Relaxed structures from a DFT study of these cases:
- a 2-atom In cluster on graphene
- a single In adatom on graphene
- a 3-atom In cluster on graphene
- a 4-atom In cluster on graphene
- a 5-atom In cluster on graphene
- a 6-atom In cluster on graphene

They can include metastable forms and reference structures, such as a clean host or a free molecule. Learned potentials proposed many of the starting structures, and made any amorphous part.

A slab (C50In), relaxed in r2SCAN+rVV10:
51
Lattice="12.2745 0 0 6.1372 10.63 0 0 0 18.5" pbc="T T F"
C 0.01 0.006 1.992
C 2.46 0.001 2
C 4.911 0 2.002
C 7.362 0.002 1.998
C 9.813 0.006 1.992
C 1.234 0.713 1.999
C 3.682 0.708 2.002
C 6.134 0.709 2.002
C 8.582 0.713 1.996
C 11.046 0.717 1.992
C 1.231 2.13 1.999
C 3.685 2.127 2.004
C 6.138 2.127 2.003
C 8.591 2.131 1.999
C 11.048 2.136 1.996
C 2.455 2.835 2.002
C 4.908 2.834 2.005
C 7.361 2.835 2.002
C 9.816 2.837 1.999
C 12.274 2.837 1.998
C 2.456 4.253 2.002
C 4.912 4.253 2.004
C 7.367 4.253 2.003
C 9.821 4.254 2.002
C 12.276 4.255 2.002
C 3.681 4.958 2.002
C 6.136 4.958 2.003
C 8.59 4.959 2.003
C 11.045 4.96 2.003
C 13.501 4.96 2.002
C 3.682 6.375 1.998
C 6.141 6.375 1.999
C 8.595 6.378 2.003
C 11.049 6.379 2.005
C 13.502 6.378 2.003
C 4.908 7.076 1.997
C 7.366 7.083 1.999
C 9.819 7.085 2.004
C 12.273 7.085 2.004
C 14.726 7.083 2
C 4.911 8.496 1.993
C 7.375 8.501 1.997
C 9.823 8.503 2.002
C 12.274 8.504 2.003
C 14.723 8.501 1.999
C 6.144 9.207 1.993
C 8.595 9.211 1.998
C 11.046 9.212 2.002
C 13.496 9.211 2
C 15.947 9.207 1.991
In 17.18 9.911 4.377

A slab (C50In), relaxed in r2SCAN+rVV10:
51
Lattice="12.2745 0 0 6.1372 10.63 0 0 0 18.5" pbc="T T F"
C 0.001 0.001 2.001
C 2.455 0.002 2.001
C 4.91 0.002 2
C 7.364 0 2
C 9.82 -0.001 2.002
C 1.226 0.708 2.001
C 3.682 0.709 2.001
C 6.138 0.708 2
C 8.592 0.707 2.001
C 11.047 0.707 2.001
C 1.229 2.125 2.001
C 3.682 2.126 2.002
C 6.136 2.125 2.001
C 8.591 2.123 2
C 11.049 2.122 2
C 2.455 2.834 2.001
C 4.909 2.834 2.001
C 7.362 2.832 1.999
C 9.819 2.825 2
C 12.277 2.832 2
C 7.357 4.247 1.999
C 9.819 4.243 2
C 12.283 4.247 2
C 2.457 4.251 2.001
C 4.908 4.252 2.001
C 3.682 4.962 2
C 6.133 4.96 1.999
C 8.584 4.956 1.999
C 11.055 4.956 2
C 13.506 4.96 1.999
C 3.682 6.377 2
C 6.134 6.379 1.999
C 8.584 6.382 1.999
C 11.055 6.382 1.999
C 13.506 6.379 1.999
C 4.908 7.087 2
C 7.356 7.091 1.999
C 9.82 7.096 1.999
C 12.283 7.092 1.999
C 14.731 7.087 2.001
C 4.909 8.504 2.001
C 7.362 8.507 1.999
C 9.82 8.514 1.999
C 12.277 8.507 1.999
C 14.73 8.505 2.001
C 6.136 9.214 2.001
C 8.591 9.216 1.999
C 11.048 9.216 1.998
C 13.503 9.214 2
C 15.957 9.213 2.002
In 9.83 5.681 4.391

A slab (C50In), relaxed in PBEsol:
51
Lattice="12.294 0 0 6.147 10.6469 0 0 0 18.5294" pbc="T T F"
C 0.001 0.001 2.001
C 2.459 0.002 2.001
C 4.918 0.002 2.001
C 7.376 0 2.001
C 9.835 -0.001 2.002
C 1.229 0.709 2.001
C 3.688 0.711 2.002
C 6.148 0.709 2.001
C 8.605 0.708 2.002
C 11.065 0.708 2.002
C 1.231 2.128 2.002
C 3.688 2.13 2.002
C 6.146 2.128 2.002
C 8.604 2.126 2.002
C 11.066 2.126 2.002
C 2.459 2.839 2.002
C 4.917 2.839 2.002
C 7.374 2.836 2.002
C 9.835 2.83 2.005
C 12.296 2.836 2.002
C 9.835 4.25 2.012
C 2.46 4.258 2.002
C 4.916 4.258 2.001
C 7.368 4.254 2.005
C 12.303 4.254 2.005
C 3.688 4.97 2.001
C 6.143 4.968 2.002
C 8.598 4.964 2.012
C 11.073 4.964 2.012
C 13.527 4.968 2.002
C 3.688 6.387 2.001
C 6.143 6.389 2.001
C 8.598 6.393 2.011
C 11.072 6.393 2.011
C 13.527 6.389 2.002
C 4.916 7.099 2.001
C 7.368 7.103 2.004
C 9.835 7.107 2.011
C 12.303 7.103 2.004
C 14.755 7.099 2.001
C 4.917 8.518 2.002
C 7.374 8.521 2.001
C 9.835 8.527 2.004
C 12.296 8.521 2.001
C 14.753 8.518 2.002
C 6.146 9.228 2.001
C 8.604 9.231 2.001
C 11.066 9.231 2.001
C 13.525 9.228 2.001
C 15.982 9.228 2.002
In 9.843 5.688 4.398

A slab (C50In), relaxed in rev-vdW-DF2:
51
Lattice="12.3195 0 0 6.1598 10.669 0 0 0 18.5679" pbc="T T F"
C 0.001 0.001 2.007
C 2.464 0.002 2.007
C 4.928 0.002 2.007
C 7.391 0 2.007
C 9.855 0 2.008
C 1.231 0.711 2.007
C 3.696 0.712 2.008
C 6.161 0.711 2.007
C 8.623 0.71 2.008
C 11.088 0.71 2.008
C 1.233 2.133 2.008
C 3.696 2.134 2.009
C 6.159 2.133 2.007
C 8.623 2.131 2.006
C 11.089 2.131 2.006
C 2.464 2.845 2.008
C 4.927 2.845 2.008
C 7.389 2.842 2.006
C 9.856 2.837 2.006
C 12.322 2.842 2.006
C 2.465 4.267 2.007
C 4.926 4.267 2.007
C 7.384 4.263 2.006
C 9.856 4.26 2.011
C 12.327 4.263 2.006
C 3.696 4.98 2.007
C 6.156 4.978 2.006
C 8.617 4.975 2.011
C 11.095 4.975 2.011
C 13.555 4.978 2.006
C 3.696 6.401 2.007
C 6.156 6.402 2.006
C 8.617 6.405 2.011
C 11.095 6.406 2.011
C 13.555 6.402 2.006
C 4.926 7.113 2.007
C 7.384 7.117 2.005
C 9.855 7.121 2.011
C 12.327 7.117 2.005
C 14.785 7.113 2.007
C 4.927 8.536 2.008
C 7.389 8.538 2.006
C 9.855 8.544 2.005
C 12.322 8.538 2.005
C 14.784 8.536 2.008
C 6.159 9.247 2.007
C 8.622 9.25 2.006
C 11.089 9.25 2.005
C 13.553 9.247 2.007
C 16.015 9.247 2.009
In 9.862 5.697 4.457

A slab (C50In2, net moment 1 μB), relaxed in r2SCAN+rVV10:
52
Lattice="12.2745 0 0 6.1372 10.63 0 0 0 18.5" pbc="T T F"
C 2.458 -0.001 2.002
C 4.912 0 2
C 7.365 -0.001 2.005
C 1.228 0.704 2.004
C 3.682 0.706 1.994
C 6.135 0.706 1.996
C 8.589 0.704 2.008
C 11.046 0.704 2.01
C 1.235 2.123 1.999
C 3.686 2.125 1.98
C 6.137 2.125 1.981
C 8.588 2.123 2.004
C 11.049 2.12 2.014
C 2.46 2.834 1.98
C 4.909 2.834 1.975
C 7.356 2.834 1.981
C 9.816 2.83 2.007
C 12.275 2.829 2.004
C 2.463 4.253 1.981
C 4.911 4.252 1.975
C 7.359 4.253 1.98
C 9.819 4.257 2.004
C 12.278 4.257 2.008
C 3.683 4.961 1.981
C 6.133 4.961 1.98
C 8.585 4.964 1.999
C 11.045 4.967 2.014
C 13.506 4.964 2.004
C 3.685 6.38 1.994
C 6.138 6.38 1.993
C 8.591 6.383 2.004
C 11.048 6.383 2.01
C 13.506 6.384 2.008
C 4.908 7.087 1.999
C 7.361 7.088 2.002
C 9.816 7.088 2.008
C 12.274 7.088 2.01
C 14.73 7.088 2.004
C 4.912 8.505 2.007
C 7.367 8.506 2.007
C 9.821 8.505 2.008
C 12.276 8.505 2.01
C 14.731 8.506 2.008
C 6.136 9.211 2.008
C 8.591 9.211 2.007
C 11.046 9.211 2.008
C 13.5 9.211 2.009
C 15.956 9.211 2.009
C 6.141 10.629 2.008
C 15.957 10.628 2.01
In 9.367 3.534 4.684
In 12.727 3.556 4.684

A slab (C50In2, net moment 1.2 μB), relaxed in r2SCAN+rVV10:
52
Lattice="12.2745 0 0 6.1372 10.63 0 0 0 18.5" pbc="T T F"
C 0.001 -0.001 1.996
C 2.455 -0.001 2.007
C 4.91 0.002 2.002
C 7.365 0.002 1.983
C 9.819 0 1.98
C 1.228 0.707 2.004
C 3.682 0.709 2.006
C 6.137 0.709 1.994
C 8.593 0.708 1.98
C 11.047 0.707 1.985
C 1.23 2.123 2.006
C 3.683 2.126 2.007
C 6.137 2.126 1.998
C 8.59 2.125 1.984
C 11.044 2.122 1.986
C 2.456 2.833 2.008
C 4.91 2.835 2.005
C 7.363 2.834 1.995
C 9.817 2.831 1.985
C 12.275 2.829 2.002
C 9.815 4.25 2.002
C 12.276 4.249 2.006
C 2.457 4.25 2.008
C 4.91 4.252 2.006
C 7.363 4.251 2.002
C 3.685 4.961 2.007
C 6.137 4.961 2.005
C 8.588 4.961 2.004
C 11.043 4.961 2.008
C 13.507 4.958 2.01
C 3.687 6.378 2.003
C 6.138 6.378 2.005
C 8.59 6.378 2.007
C 11.042 6.381 2.012
C 13.506 6.378 2.006
C 4.912 7.088 2.001
C 7.364 7.087 2.006
C 9.817 7.088 2.008
C 12.273 7.09 2.007
C 14.735 7.089 2
C 4.911 8.504 1.994
C 7.365 8.504 2.006
C 9.818 8.506 2.008
C 12.274 8.51 2.001
C 14.732 8.508 1.984
C 6.138 9.213 1.999
C 8.591 9.213 2.007
C 11.044 9.216 2.004
C 13.504 9.217 1.984
C 15.958 9.214 1.983
In 11.486 4.233 4.797
In 13.109 7.062 4.803

A slab (C50In2, net moment 1.2 μB), relaxed in r2SCAN+rVV10:
52
Lattice="12.2745 0 0 6.1372 10.63 0 0 0 18.5" pbc="T T F"
C -0.001 -0.001 1.981
C 9.822 -0.001 1.988
C 1.224 0.709 1.988
C 3.678 0.711 2.022
C 6.14 0.71 2.027
C 8.598 0.71 1.996
C 11.048 0.71 1.981
C 3.681 2.131 2.021
C 6.137 2.131 2.023
C 8.597 2.129 1.98
C 11.049 2.126 1.983
C 13.501 2.127 2
C 2.454 2.836 2.012
C 4.906 2.839 2.021
C 7.369 2.839 1.997
C 9.822 2.836 1.977
C 12.275 2.835 1.994
C 2.454 4.253 2.014
C 4.909 4.254 2.012
C 7.366 4.255 1.989
C 9.82 4.253 1.983
C 12.275 4.253 1.999
C 3.682 4.962 2.013
C 6.137 4.962 1.999
C 8.593 4.961 1.981
C 11.048 4.961 1.993
C 13.502 4.961 2.009
C 3.683 6.378 2.008
C 6.136 6.378 1.992
C 8.591 6.378 1.98
C 11.047 6.377 1.999
C 13.503 6.377 2.013
C 4.909 7.086 1.998
C 7.364 7.085 1.981
C 9.818 7.084 1.987
C 12.275 7.085 2.011
C 14.73 7.086 2.013
C 4.909 8.504 1.992
C 7.362 8.502 1.975
C 9.815 8.499 1.994
C 12.278 8.5 2.019
C 14.731 8.502 2.011
C 6.136 9.213 1.982
C 8.587 9.21 1.978
C 11.047 9.208 2.021
C 13.504 9.208 2.019
C 15.958 9.212 1.999
C 8.586 10.629 1.995
C 11.045 10.629 2.027
C 13.506 10.628 2.022
In 6.924 1.158 4.805
In 10.263 10.172 4.804

A slab (C50In2, net moment 1.2 μB), relaxed in PBEsol:
52
Lattice="12.294 0 0 6.147 10.6469 0 0 0 18.5294" pbc="T T F"
C 0 -0.001 1.993
C 2.46 0 2.002
C 4.917 0.002 2
C 7.376 0.002 1.984
C 9.835 0 1.979
C 1.23 0.708 2.001
C 3.688 0.71 2.001
C 6.147 0.711 1.992
C 8.606 0.71 1.979
C 11.064 0.708 1.985
C 1.232 2.126 2.009
C 3.689 2.129 2.002
C 6.146 2.13 1.994
C 8.604 2.128 1.984
C 11.062 2.125 1.993
C 2.46 2.837 2.009
C 4.918 2.839 1.999
C 7.375 2.839 1.992
C 9.832 2.835 1.994
C 12.294 2.833 2.014
C 2.462 4.257 2.014
C 4.918 4.258 2.002
C 7.375 4.258 1.999
C 9.83 4.256 2.017
C 12.296 4.255 2.024
C 3.691 4.969 2.008
C 6.146 4.969 2
C 8.601 4.969 2.008
C 11.06 4.969 2.028
C 13.529 4.966 2.028
C 3.693 6.388 2.008
C 6.148 6.388 2.001
C 8.603 6.388 2.008
C 11.059 6.391 2.032
C 13.528 6.389 2.024
C 4.92 7.099 1.999
C 7.376 7.099 2.002
C 9.832 7.1 2.014
C 12.292 7.102 2.027
C 14.758 7.101 2.014
C 4.919 8.518 1.992
C 7.377 8.517 2
C 9.834 8.52 2.009
C 12.294 8.524 2.016
C 14.756 8.523 1.993
C 6.148 9.227 1.994
C 8.605 9.227 2.003
C 11.062 9.231 2.008
C 13.526 9.232 1.993
C 15.984 9.229 1.984
In 11.52 4.238 4.773
In 13.138 7.054 4.775

A slab (C50In2, net moment 1.3 μB), relaxed in rev-vdW-DF2:
52
Lattice="12.3195 0 0 6.1598 10.669 0 0 0 18.5679" pbc="T T F"
C 0 -0.001 2.001
C 2.465 0 2.011
C 4.928 0.002 2.007
C 7.392 0.002 1.989
C 9.855 0 1.986
C 1.232 0.709 2.008
C 3.695 0.712 2.011
C 6.159 0.713 2
C 8.624 0.711 1.986
C 11.087 0.709 1.99
C 1.234 2.131 2.012
C 3.696 2.134 2.012
C 6.159 2.134 2.004
C 8.622 2.133 1.99
C 11.086 2.129 1.992
C 2.464 2.843 2.015
C 4.928 2.845 2.011
C 7.391 2.845 2.001
C 9.854 2.84 1.992
C 12.32 2.84 2.013
C 2.467 4.266 2.017
C 4.928 4.267 2.013
C 7.39 4.267 2.008
C 9.851 4.264 2.011
C 12.322 4.264 2.023
C 3.698 4.979 2.015
C 6.159 4.979 2.012
C 8.62 4.979 2.012
C 11.084 4.979 2.02
C 13.556 4.976 2.025
C 3.699 6.401 2.013
C 6.16 6.401 2.012
C 8.622 6.402 2.015
C 11.083 6.404 2.021
C 13.555 6.401 2.02
C 4.929 7.113 2.009
C 7.391 7.113 2.012
C 9.853 7.115 2.015
C 12.318 7.115 2.018
C 14.788 7.115 2.012
C 4.929 8.535 2.001
C 7.392 8.535 2.01
C 9.855 8.538 2.014
C 12.32 8.54 2.01
C 14.786 8.54 1.991
C 6.16 9.246 2.004
C 8.623 9.247 2.012
C 11.086 9.25 2.011
C 16.017 9.248 1.989
C 13.554 9.251 1.99
In 11.437 4.311 4.848
In 13.136 7.168 4.838

A slab (C50In3, net moment 2 μB), relaxed in r2SCAN+rVV10:
53
Lattice="12.2745 0 0 6.1372 10.63 0 0 0 18.5" pbc="T T F"
C 2.457 -0.001 2.017
C 7.367 0 1.996
C 9.817 0 1.992
C 12.273 0 2.006
C 1.224 0.708 2.02
C 3.687 0.708 2.033
C 6.139 0.708 2.006
C 8.59 0.709 1.996
C 11.039 0.71 1.995
C 3.688 2.129 2.042
C 6.139 2.127 2.018
C 8.591 2.127 2
C 11.042 2.128 1.992
C 13.502 2.129 2.018
C 2.457 2.838 2.03
C 4.91 2.835 2.029
C 7.362 2.834 2.01
C 9.815 2.834 1.994
C 12.268 2.837 1.999
C 4.912 4.254 2.017
C 7.364 4.253 2.007
C 9.819 4.253 1.993
C 12.274 4.258 1.99
C 14.732 4.259 2.003
C 3.683 4.962 2.005
C 6.135 4.96 2.009
C 8.589 4.959 1.999
C 11.043 4.961 1.986
C 13.501 4.965 1.984
C 3.683 6.38 1.994
C 6.138 6.378 1.999
C 8.594 6.377 1.994
C 11.049 6.378 1.984
C 13.504 6.381 1.982
C 4.909 7.085 1.995
C 7.363 7.083 1.995
C 9.819 7.082 1.988
C 12.273 7.085 1.981
C 14.729 7.087 1.987
C 4.909 8.502 1.991
C 7.363 8.499 1.994
C 9.825 8.499 1.992
C 12.279 8.504 1.982
C 14.731 8.505 1.989
C 6.134 9.206 1.995
C 8.591 9.205 2.003
C 11.051 9.209 1.984
C 13.502 9.213 1.988
C 15.955 9.211 1.991
C 11.055 10.628 2.004
In 9.24 10.142 4.745
In 13.381 2.941 4.794
In 0.029 0.029 4.919

A slab (C50In3), relaxed in r2SCAN+rVV10:
53
Lattice="12.2745 0 0 6.1372 10.63 0 0 0 18.5" pbc="T T F"
C 9.823 0.006 1.931
C 8.594 0.713 1.931
C 11.047 0.707 1.931
C 8.592 2.129 1.931
C 11.045 2.122 1.931
C 9.816 2.829 1.931
C 2.458 -0.001 2.004
C 4.911 0.004 2.009
C 7.366 0.008 1.98
C 1.227 0.704 1.987
C 3.681 0.709 2.007
C 6.133 0.712 1.99
C 1.231 2.121 1.991
C 3.683 2.127 2.007
C 6.137 2.13 1.987
C 2.452 2.832 2.009
C 4.906 2.834 2.004
C 7.361 2.835 1.969
C 12.273 2.827 1.98
C 9.816 4.249 1.986
C 12.275 4.247 2.011
C 2.458 4.25 2.025
C 4.91 4.253 2.011
C 7.363 4.253 1.99
C 3.682 4.959 2.024
C 6.134 4.96 2.006
C 8.586 4.96 1.997
C 11.041 4.957 2.016
C 13.503 4.955 2.041
C 3.687 6.378 2.029
C 6.139 6.378 2.012
C 8.591 6.378 2.015
C 11.043 6.38 2.046
C 4.911 7.087 2.015
C 7.363 7.086 2.012
C 9.815 7.087 2.029
C 14.733 7.086 2.046
C 4.916 8.505 1.997
C 7.368 8.504 2.006
C 9.821 8.506 2.024
C 12.273 8.509 2.041
C 14.734 8.509 2.016
C 6.139 9.211 1.99
C 8.592 9.211 2.011
C 11.044 9.215 2.025
C 13.5 9.218 2.011
C 15.961 9.216 1.985
C 6.14 10.629 1.969
C 13.508 6.376 2.054
C 12.271 7.087 2.054
In 11.29 3.965 4.786
In 12.889 6.732 4.808
In 14.485 9.5 4.786

A slab (C50In3, net moment 2 μB), relaxed in r2SCAN+rVV10:
53
Lattice="12.2745 0 0 6.1372 10.63 0 0 0 18.5" pbc="T T F"
C 0 0.001 1.99
C 2.454 0.007 1.992
C 4.912 0.007 2.002
C 7.371 0.003 1.988
C 9.822 0.001 1.99
C 1.224 0.71 1.989
C 3.678 0.715 1.992
C 6.14 0.712 1.997
C 8.593 0.709 1.986
C 11.046 0.707 1.99
C 1.229 2.128 1.995
C 3.683 2.13 1.995
C 6.139 2.131 1.994
C 8.595 2.127 1.987
C 11.05 2.126 1.989
C 2.452 2.835 2
C 4.909 2.836 1.999
C 7.364 2.834 1.99
C 9.819 2.832 1.985
C 12.273 2.833 1.995
C 9.822 4.248 1.986
C 2.457 4.253 2.009
C 4.911 4.253 2.004
C 7.364 4.25 1.994
C 12.278 4.251 2.003
C 3.68 4.96 2.009
C 6.135 4.959 1.999
C 8.589 4.954 1.994
C 11.048 4.954 2
C 13.501 4.958 2.014
C 3.683 6.379 2.011
C 6.136 6.378 1.997
C 8.588 6.375 2.001
C 11.052 6.375 2.02
C 13.505 6.377 2.024
C 4.906 7.086 2.003
C 7.356 7.084 1.992
C 9.818 7.085 2.011
C 12.277 7.083 2.032
C 14.729 7.086 2.017
C 4.909 8.504 1.998
C 7.36 8.503 1.995
C 9.821 8.506 2.006
C 12.281 8.504 2.022
C 14.733 8.504 2.007
C 6.133 9.212 1.992
C 8.587 9.213 2.003
C 11.046 9.212 2.006
C 13.506 9.213 2.005
C 15.956 9.213 1.998
In 9.649 6.333 4.775
In 11.636 9.805 4.767
In 8.567 9.246 4.908

A slab (C50In3, net moment 1.7 μB), relaxed in r2SCAN+rVV10:
53
Lattice="12.2745 0 0 6.1372 10.63 0 0 0 18.5" pbc="T T F"
C 7.365 -0.001 1.991
C 9.817 0 1.992
C 1.226 0.708 2.037
C 3.687 0.709 2.034
C 6.14 0.709 2.003
C 8.591 0.71 1.994
C 11.041 0.711 2.002
C 3.686 2.128 2.044
C 6.138 2.126 2.017
C 8.591 2.126 2
C 11.041 2.127 1.996
C 13.501 2.128 2.028
C 2.457 2.838 2.033
C 4.912 2.836 2.029
C 7.364 2.835 2.009
C 9.817 2.836 1.994
C 12.27 2.838 2.008
C 4.91 4.253 2.017
C 7.364 4.252 2.007
C 9.819 4.253 1.992
C 12.273 4.257 1.989
C 14.73 4.257 2.002
C 3.684 4.963 2.003
C 6.137 4.96 2.009
C 8.591 4.96 1.998
C 11.045 4.963 1.982
C 13.503 4.965 1.979
C 3.682 6.379 1.991
C 6.136 6.377 2
C 8.593 6.377 1.993
C 11.048 6.379 1.976
C 13.503 6.38 1.974
C 4.91 7.085 1.994
C 7.364 7.084 1.995
C 9.82 7.084 1.982
C 12.275 7.087 1.973
C 14.73 7.088 1.981
C 4.908 8.502 1.992
C 7.363 8.498 1.998
C 9.823 8.5 1.99
C 12.277 8.504 1.974
C 14.73 8.504 1.983
C 6.136 9.207 2.003
C 8.593 9.207 2.01
C 11.051 9.211 1.979
C 13.503 9.213 1.981
C 15.956 9.212 1.99
C 8.593 10.628 2.03
C 11.052 10.628 2.003
C 18.408 10.628 2.021
In 13.416 2.928 4.87
In 9.25 10.164 4.86
In 0.063 0.037 4.988

A slab (C50In3, net moment 1.8 μB), relaxed in r2SCAN+rVV10:
53
Lattice="12.2745 0 0 6.1372 10.63 0 0 0 18.5" pbc="T T F"
C 2.456 0.001 1.994
C 4.909 0 1.991
C 7.363 0.002 2.002
C 9.819 0.005 2.011
C 12.276 0.006 1.997
C 1.229 0.711 1.99
C 3.682 0.709 1.99
C 6.136 0.709 1.992
C 8.591 0.711 2.002
C 11.048 0.713 1.994
C 1.227 2.127 1.989
C 3.683 2.125 1.987
C 6.138 2.126 1.986
C 8.592 2.127 1.992
C 11.047 2.128 1.989
C 2.455 2.833 1.99
C 4.91 2.832 1.983
C 7.365 2.834 1.986
C 9.82 2.835 1.991
C 12.275 2.835 1.991
C 2.454 4.249 1.999
C 4.911 4.248 1.987
C 7.367 4.251 1.984
C 9.82 4.252 1.991
C 12.274 4.251 1.998
C 3.683 4.955 2.003
C 6.14 4.957 1.988
C 8.593 4.96 1.989
C 11.046 4.96 1.994
C 13.502 4.956 2.008
C 3.684 6.373 2.032
C 6.142 6.374 2.005
C 8.593 6.377 1.991
C 11.045 6.378 1.991
C 13.498 6.376 2.02
C 4.913 7.083 2.033
C 7.368 7.086 2
C 9.819 7.087 1.99
C 12.269 7.088 1.996
C 14.728 7.087 2.037
C 4.91 8.506 2.038
C 7.369 8.502 2.009
C 9.819 8.504 1.991
C 12.27 8.505 1.994
C 14.726 8.508 2.033
C 6.141 9.215 2.022
C 8.593 9.213 1.998
C 11.045 9.214 1.989
C 13.498 9.216 2.011
C 15.956 9.217 2.033
In 14.015 7.27 4.873
In 17.387 9.233 4.877
In 4.63 6.189 5.016

A slab (C50In3, net moment 2.9 μB), relaxed in r2SCAN+rVV10:
53
Lattice="12.2745 0 0 6.1372 10.63 0 0 0 18.5" pbc="T T F"
C 0.001 -0.001 2.012
C 2.455 -0.001 2.011
C 4.909 0 2.007
C 7.364 0 2.008
C 9.82 0 2.012
C 1.228 0.708 2.01
C 3.682 0.708 2.007
C 6.137 0.708 2
C 8.592 0.708 2.007
C 11.048 0.708 2.009
C 1.228 2.126 2.003
C 3.682 2.126 2.001
C 6.136 2.125 1.99
C 8.592 2.126 1.993
C 11.048 2.126 1.999
C 2.455 2.835 2.003
C 4.909 2.834 1.991
C 7.365 2.835 1.984
C 9.82 2.835 1.99
C 12.276 2.835 1.997
C 2.455 4.252 2.004
C 4.909 4.252 1.992
C 7.365 4.254 1.969
C 9.819 4.253 1.975
C 12.275 4.252 1.996
C 3.682 4.961 2.003
C 6.137 4.962 1.982
C 8.592 4.962 1.961
C 11.047 4.962 1.988
C 13.502 4.961 2.004
C 3.682 6.378 2.008
C 6.137 6.379 1.99
C 8.592 6.378 1.98
C 11.047 6.379 1.993
C 13.502 6.378 2.008
C 4.91 7.087 2.005
C 7.364 7.086 1.992
C 9.82 7.087 1.993
C 12.275 7.087 2.005
C 14.729 7.087 2.012
C 4.91 8.504 2.012
C 7.365 8.503 2.007
C 9.819 8.504 2.007
C 12.274 8.504 2.01
C 14.729 8.504 2.014
C 6.138 9.212 2.012
C 8.592 9.212 2.01
C 11.047 9.212 2.01
C 13.502 9.213 2.012
C 15.957 9.213 2.014
In 10.394 3.774 5.347
In 6.969 3.251 5.363
In 8.333 5.773 5.824

A slab (C50In3, net moment 1.5 μB), relaxed in r2SCAN+rVV10:
53
Lattice="12.2745 0 0 6.1372 10.63 0 0 0 18.5" pbc="T T F"
C 2.456 0.006 2.005
C 4.912 0 1.996
C 7.364 0 1.99
C 9.817 0.001 1.988
C 12.274 0.006 2.004
C 1.228 0.714 1.995
C 3.684 0.712 2
C 6.138 0.709 1.994
C 8.591 0.709 1.99
C 11.044 0.712 1.993
C 3.682 2.128 2
C 6.137 2.127 1.998
C 8.592 2.127 1.995
C 11.046 2.128 1.994
C 13.502 2.129 1.994
C 2.455 2.836 2
C 4.91 2.835 2.001
C 7.365 2.834 2
C 9.819 2.835 1.996
C 12.274 2.836 1.997
C 2.455 4.252 2.003
C 4.91 4.252 2.004
C 7.365 4.252 2.004
C 9.82 4.252 2
C 12.274 4.253 2
C 3.682 4.96 2.005
C 6.137 4.959 2.006
C 8.592 4.96 2.003
C 11.047 4.96 2
C 13.502 4.961 2.002
C 3.681 6.377 2.004
C 6.137 6.375 2.007
C 8.593 6.375 2.002
C 11.049 6.377 1.999
C 13.502 6.378 2.001
C 4.909 7.083 2.006
C 7.365 7.082 2.008
C 9.821 7.083 1.999
C 12.275 7.086 1.998
C 14.729 7.086 2
C 7.365 8.499 2.018
C 9.825 8.501 2.004
C 12.276 8.504 1.992
C 14.728 8.503 1.991
C 17.18 8.501 2.008
C 6.136 9.212 2.017
C 8.594 9.213 2.02
C 11.051 9.213 1.993
C 13.502 9.213 1.989
C 15.953 9.213 1.991
In 8.871 9.239 4.911
In 5.722 9.429 4.895
In 7.289 9.531 7.327

A slab (C50In3, net moment 1.7 μB), relaxed in PBEsol:
53
Lattice="12.294 0 0 6.147 10.6469 0 0 0 18.5294" pbc="T T F"
C 9.832 0 1.995
C 6.15 0.71 1.998
C 8.604 0.71 1.985
C 11.058 0.712 2.026
C 6.149 2.13 2.01
C 8.605 2.128 1.988
C 11.058 2.131 2.009
C 4.921 2.841 2.034
C 7.377 2.84 1.994
C 9.833 2.841 1.988
C 12.288 2.843 2.034
C 4.918 4.261 2.01
C 7.376 4.258 1.988
C 9.834 4.26 1.98
C 12.292 4.264 1.995
C 14.754 4.265 2.014
C 3.689 4.971 1.999
C 6.148 4.968 1.994
C 8.605 4.968 1.98
C 11.063 4.971 1.973
C 13.523 4.973 1.98
C 6.145 6.386 1.988
C 8.606 6.387 1.98
C 11.066 6.389 1.963
C 13.524 6.389 1.962
C 15.982 6.39 1.98
C 4.917 7.097 1.985
C 7.375 7.094 1.988
C 9.836 7.096 1.973
C 12.295 7.099 1.959
C 14.753 7.099 1.969
C 4.916 8.515 1.995
C 7.375 8.51 2.009
C 9.839 8.514 1.995
C 12.295 8.517 1.962
C 14.753 8.518 1.972
C 6.146 9.219 2.026
C 8.606 9.22 2.034
C 11.069 9.226 1.979
C 13.525 9.227 1.969
C 15.981 9.227 1.988
C 11.071 10.645 2.014
C 13.524 10.646 1.98
C 1.228 0.709 2.095
C 3.693 0.711 2.068
C 3.693 2.133 2.072
C 13.521 2.132 2.075
C 2.461 2.844 2.068
C 8.608 10.643 2.075
C 18.436 10.643 2.065
In 13.582 2.976 4.816
In 9.371 10.274 4.818
In 0.209 0.118 4.9

A slab (C50In3, net moment 1.7 μB), relaxed in rev-vdW-DF2:
53
Lattice="12.3195 0 0 6.1598 10.669 0 0 0 18.5679" pbc="T T F"
C 7.393 -0.001 1.998
C 9.853 0 1.999
C 3.7 0.711 2.045
C 6.162 0.711 2.01
C 8.623 0.712 2.001
C 11.082 0.714 2.011
C 6.16 2.134 2.025
C 8.622 2.134 2.007
C 11.082 2.135 2.002
C 13.55 2.136 2.042
C 2.466 2.849 2.044
C 4.929 2.846 2.038
C 7.391 2.845 2.017
C 9.853 2.846 2
C 12.315 2.849 2.016
C 4.928 4.268 2.025
C 7.391 4.267 2.015
C 9.854 4.269 1.998
C 12.318 4.273 1.993
C 14.784 4.273 2.009
C 3.697 4.981 2.01
C 6.16 4.978 2.017
C 8.623 4.979 2.005
C 11.086 4.981 1.986
C 13.552 4.984 1.983
C 3.696 6.403 1.998
C 6.159 6.4 2.008
C 8.624 6.4 1.999
C 11.088 6.402 1.98
C 13.552 6.404 1.978
C 4.928 7.111 2.001
C 7.391 7.111 2.001
C 9.856 7.11 1.987
C 12.32 7.113 1.977
C 14.784 7.114 1.987
C 4.927 8.533 2
C 7.39 8.53 2.003
C 9.859 8.532 1.994
C 12.322 8.535 1.978
C 14.784 8.536 1.99
C 6.159 9.241 2.012
C 8.624 9.241 2.017
C 11.092 9.244 1.983
C 13.553 9.247 1.987
C 16.015 9.246 1.996
C 8.624 10.667 2.042
C 11.093 10.667 2.01
C 18.476 10.667 2.034
C 1.231 0.711 2.052
C 3.699 2.135 2.054
In 13.484 2.979 4.915
In 9.326 10.196 4.91
In 0.084 0.049 5.017
